Relaxed crystal structures

NaGaCr2O8 (C2/m), relaxed in r2SCAN:
{"group": "C2/m", "cell": {"a": 8.436, "b": 5.46, "c": 6.818, "beta": 90.58}, "sites": [["Na", "2a", 0, 0, 0], ["Ga", "2c", 0, 0, 0.5], ["Cr", "4i", 0.3624, 0, 0.7255], ["O", "4i", 0.2294, 0, 0.5502], ["O", "4i", 0.2811, 0, 0.9341], ["O", "8j", 0.0261, 0.2473, 0.294]]}

CsGaCr2O8 (P-3m1), relaxed in r2SCAN:
{"group": "P-3m1", "cell": {"a": 5.42, "c": 8.062}, "sites": [["Ga", "1a", 0, 0, 0], ["Cs", "1b", 0, 0, 0.5], ["Cr", "2d", "1/3", "2/3", 0.2078], ["O", "2d", "1/3", "2/3", 0.4062], ["O", "6i", 0.1664, 0.3328, 0.1442]]}

Cs4NaGaO4 (I222), relaxed in r2SCAN:
{"group": "I222", "cell": {"a": 6.697, "b": 11.439, "c": 5.95}, "sites": [["Ga", "2a", 0, 0, 0], ["Na", "2c", 0, 0, 0.5], ["O", "8k", 0.1596, 0.0909, 0.1954], ["Cs", "8k", 0.1557, 0.3464, 0.2501]]}

Rb4LiGaO4 (I222), relaxed in r2SCAN:
{"group": "I222", "cell": {"a": 6.224, "b": 11.069, "c": 5.332}, "sites": [["Ga", "2a", 0, 0, 0], ["Li", "2c", 0, 0, 0.5], ["O", "8k", 0.1665, 0.0913, 0.2256], ["Rb", "8k", 0.1584, 0.3475, 0.2374]]}

TlGaCr2O8 (C2/m), relaxed in r2SCAN:
{"group": "C2/m", "cell": {"a": 8.584, "b": 5.456, "c": 7.813, "beta": 95.55}, "sites": [["Tl", "2a", 0, 0, 0], ["Ga", "2c", 0, 0, 0.5], ["Cr", "4i", 0.3762, 0, 0.7004], ["O", "4i", 0.2272, 0, 0.5539], ["O", "4i", 0.3221, 0, 0.8904], ["O", "8j", 0.0167, 0.2489, 0.3222]]}

CsGaCr2O8 (C2/m), relaxed in r2SCAN:
{"group": "C2/m", "cell": {"a": 8.659, "b": 5.453, "c": 8.465, "beta": 96.23}, "sites": [["Cs", "2a", 0, 0, 0], ["Ga", "2c", 0, 0, 0.5], ["Cr", "4i", 0.3773, 0, 0.6846], ["O", "4i", 0.2265, 0, 0.5511], ["O", "4i", 0.3272, 0, 0.8611], ["O", "8j", 0.0169, 0.2498, 0.3369]]}

KGaCr2O8 (C2/m), relaxed in r2SCAN:
{"group": "C2/m", "cell": {"a": 8.528, "b": 5.441, "c": 7.676, "beta": 95.21}, "sites": [["K", "2a", 0, 0, 0], ["Ga", "2c", 0, 0, 0.5], ["Cr", "4i", 0.3757, 0, 0.7038], ["O", "4i", 0.2289, 0, 0.5518], ["O", "4i", 0.3165, 0, 0.895], ["O", "8j", 0.0161, 0.2485, 0.3181]]}
